Relaxed crystal structures

LiCu3 (P4/mmm), relaxed in PBEsol:
{"group": "P4/mmm", "cell": {"a": 2.509, "c": 7.514}, "sites": [["Cu", "1a", 0, 0, 0], ["Cu", "2h", 0.5, 0.5, 0.2374], ["Li", "1b", 0, 0, 0.5]]}
